Relaxed crystal structures

Ta2PtSe7 (C2/m), relaxed in r2SCAN+D4:
{"group": "C2/m", "cell": {"a": 14.36, "b": 3.553, "c": 18.862, "beta": 109.34}, "sites": [["Pt", "4i", 0.1914, 0, 0.2099], ["Ta", "4i", 0.2682, 0, 0.9079], ["Ta", "4i", 0.3462, 0, 0.6015], ["Se", "4i", 0.0296, 0, 0.4181], ["Se", "4i", 0.0718, 0, 0.2938], ["Se", "4i", 0.1434, 0, 0.9895], ["Se", "4i", 0.2331, 0, 0.6952], ["Se", "4i", 0.2981, 0, 0.4478], ["Se", "4i", 0.3495, 0, 0.1702], ["Se", "4i", 0.4191, 0, 0.871]]}

TaPtTe5 (Cmcm), relaxed in r2SCAN+D4:
{"group": "Cmcm", "cell": {"a": 3.755, "b": 13.712, "c": 15.509}, "sites": [["Pt", "4a", 0, 0, 0], ["Ta", "4c", 0, 0.4909, 0.25], ["Te", "4c", 0, 0.8356, 0.25], ["Te", "8f", 0, 0.0998, 0.1483], ["Te", "8f", 0, 0.3932, 0.081]]}

TaPtTe5 (Cmcm), relaxed in rev-vdW-DF2:
{"group": "Cmcm", "cell": {"a": 3.742, "b": 13.416, "c": 15.653}, "sites": [["Pt", "4a", 0, 0, 0], ["Ta", "4c", 0, 0.4875, 0.25], ["Te", "4c", 0, 0.828, 0.25], ["Te", "8f", 0, 0.1003, 0.1487], ["Te", "8f", 0, 0.3891, 0.0814]]}

TaPtTe5 (Pmma), relaxed in r2SCAN+D4:
{"group": "Pmma", "cell": {"a": 15.494, "b": 3.761, "c": 7.177}, "sites": [["Pt", "2a", 0, 0, 0], ["Ta", "2f", 0.25, 0.5, 0.9927], ["Te", "2e", 0.25, 0, 0.6958], ["Te", "4i", 0.1468, 0, 0.1971], ["Te", "4j", 0.0823, 0.5, 0.7989]]}

HfTaSe4 (C2/m), relaxed in r2SCAN+D4:
{"group": "C2/m", "cell": {"a": 14.097, "b": 3.61, "c": 6.285, "beta": 116.18}, "sites": [["Hf", "2a", 0, 0, 0], ["Ta", "2d", 0, 0.5, 0.5], ["Se", "4i", 0.1259, 0, 0.7858], ["Se", "4i", 0.3732, 0, 0.7001]]}

TiTaSe4 (P2/m), relaxed in r2SCAN+rVV10:
{"group": "P2/m", "cell": {"a": 6.102, "b": 3.514, "c": 6.193, "beta": 89.93}, "sites": [["Ti", "1a", 0, 0, 0], ["Ta", "1e", 0.5, 0.5, 0], ["Se", "2m", 0.3307, 0, 0.7428], ["Se", "2n", 0.1644, 0.5, 0.2521]]}

TiTaSe (P4/nmm), relaxed in r2SCAN+D4:
{"group": "P4/nmm", "origin": 2, "cell": {"a": 3.354, "c": 9.967}, "sites": [["Ti", "2c", 0.25, 0.25, 0.247], ["Ta", "2c", 0.25, 0.25, 0.9235], ["Se", "2c", 0.25, 0.25, 0.6482]]}

ZrTa2Se6 (P-31m), relaxed in r2SCAN+D4:
{"group": "P-31m", "cell": {"a": 6.211, "c": 6.334}, "sites": [["Zr", "1a", 0, 0, 0], ["Ta", "2c", "1/3", "2/3", 0], ["Se", "6k", 0.3433, 0, 0.2549]]}
